Relaxed surfaces of LaHfSbO6 (P312)

Miller indices refer to the conventional cell with roughly a = 5.4 Å, c = 5.0 Å. A slab's termination, or an adsorbate's site, needn't be the most stable one. Unless it was free, the lattice is the bulk crystal's, which may come from another functional.

A (10-11) slab (3 Hf, 3 La, 18 O and 3 Sb atoms), relaxed in r2SCAN with the first 9 atoms held:
27
Lattice="5.394 0 0 2.697 6.9554 0 0 0 24.9624" pbc="T T F"
O 4.454 3.731 11.281
O 3.408 6.589 11.426
Hf 2.697 4.681 11.882
O 1.651 2.903 12.194
La 2.697 0.681 12.458
O 6.334 5.372 12.769
Sb 5.394 3.635 13.035
O 4.683 1.81 13.399
O 3.743 4.545 13.681
O 7.032 6.725 7.903
O 3.533 2.714 8.09
Hf 2.856 0.968 8.566
O 4.404 6.028 8.722
La 5.27 3.792 9.008
O 0.931 1.52 9.188
Sb 2.742 6.704 9.501
O 2.032 4.889 9.967
O 3.778 0.725 10.313
O 1.612 0.513 14.65
O 6.068 3.487 14.92
Hf 5.346 1.613 15.419
La 2.824 4.553 15.826
O 7.007 6.701 15.794
O 3.546 2.177 16.243
Sb 2.543 0.408 16.35
O 4.567 5.671 16.895
O 1.103 1.481 17.076

A (2-1-12) slab (6 Hf, 6 La, 36 O and 6 Sb atoms), relaxed in r2SCAN:
54
Lattice="7.46 0 0 0 9.3428 0 0 0 27.5395" pbc="T T F"
O 6.967 9.317 7.945
O 1.731 7.703 8.765
O 1.849 1.641 8.864
La 3.405 0.048 9.18
Hf 7.425 1.463 9.227
Sb 7.366 7.889 9.212
O 5.397 7.62 9.323
O 5.244 1.706 9.505
O 4.748 4.603 9.688
O 7.23 3.157 10.422
O 7.343 6.311 10.406
O 0.061 9.323 10.59
Sb 5.254 3.125 10.848
Hf 5.235 6.184 10.791
La 1.556 4.654 11.065
O 3.297 2.963 11.334
O 3.233 6.432 11.352
O 3.153 9.288 11.555
O 5.616 4.619 12.16
O 5.417 1.818 12.391
O 5.328 7.605 12.416
Hf 3.39 1.577 12.836
Sb 3.393 7.765 12.813
La 6.99 9.336 13.022
O 1.428 7.672 13.179
O 1.348 1.728 13.279
O 1.124 4.596 13.414
O 3.705 9.267 14.126
O 3.481 6.4 14.26
O 3.401 3 14.36
La 5.299 4.664 14.518
Sb 1.436 3.093 14.726
Hf 1.439 6.249 14.704
O 6.961 2.934 15.123
O 6.872 6.489 15.149
O 6.673 9.29 15.38
O 1.676 4.617 15.985
O 1.596 1.76 16.187
O 1.532 7.634 16.205
La 3.273 9.325 16.474
Hf 7.054 1.513 16.749
Sb 7.035 7.796 16.692
O 4.768 4.651 16.949
O 4.946 1.639 17.133
O 5.059 7.828 17.117
O 0.081 9.274 17.851
O 7.045 6.377 18.034
O 6.892 2.949 18.217
Sb 4.923 3.218 18.327
Hf 4.864 6.134 18.313
La 1.424 4.72 18.359
O 2.98 6.313 18.676
O 3.098 3.031 18.775
O 5.322 4.645 19.595

A (11-22) slab (6 Hf, 6 La, 36 O and 6 Sb atoms), relaxed in r2SCAN:
54
Lattice="7.46 0 0 0 9.3428 0 0 0 25.5747" pbc="T T F"
O 6.292 9.29 7.588
O 1.019 2.929 8.05
O 5.884 6.571 8.048
O 5.525 2.372 8.068
O 1.329 0.084 8.238
La 3.87 0.223 8.32
Sb 7.32 1.478 8.252
O 1.466 6.34 8.353
Hf 0.106 7.67 8.35
O 4.084 4.781 9.621
La 1.62 4.57 9.731
O 3.999 7.763 9.769
Hf 5.314 3.146 9.942
Sb 5.377 6.28 9.884
O 3.685 1.767 9.956
O 6.868 1.62 10.154
O 6.616 4.728 10.203
O 6.884 7.681 10.221
O 2.078 0.07 11.546
O 1.898 6.347 11.711
O 1.893 2.92 11.769
O 4.939 6.418 11.814
Hf 3.366 7.801 11.8
Sb 3.337 1.573 11.931
La 7.079 0.043 12.009
O 4.812 2.919 11.959
O 4.644 0.096 12.138
O 0.185 4.768 13.437
La 5.21 4.714 13.565
Sb 1.492 6.244 13.643
O 0.017 7.591 13.616
O 7.35 1.747 13.761
Hf 1.463 3.13 13.775
O 2.936 7.591 13.805
O 2.931 1.676 13.864
O 2.751 4.742 14.029
O 5.673 0.056 15.372
O 5.405 3.01 15.354
O 5.421 6.291 15.42
O 1.144 6.438 15.619
Hf 6.975 7.817 15.633
Sb 6.912 1.609 15.691
O 0.83 3.092 15.806
La 3.209 9.241 15.844
O 0.745 0.11 15.953
O 3.363 1.669 17.222
Hf 4.722 2.998 17.224
O 3.5 4.755 17.337
La 0.958 4.894 17.255
Sb 4.969 6.15 17.323
O 6.405 1.899 17.527
O 6.764 7.044 17.507
O 3.81 7.601 17.525
O 5.997 4.619 17.987
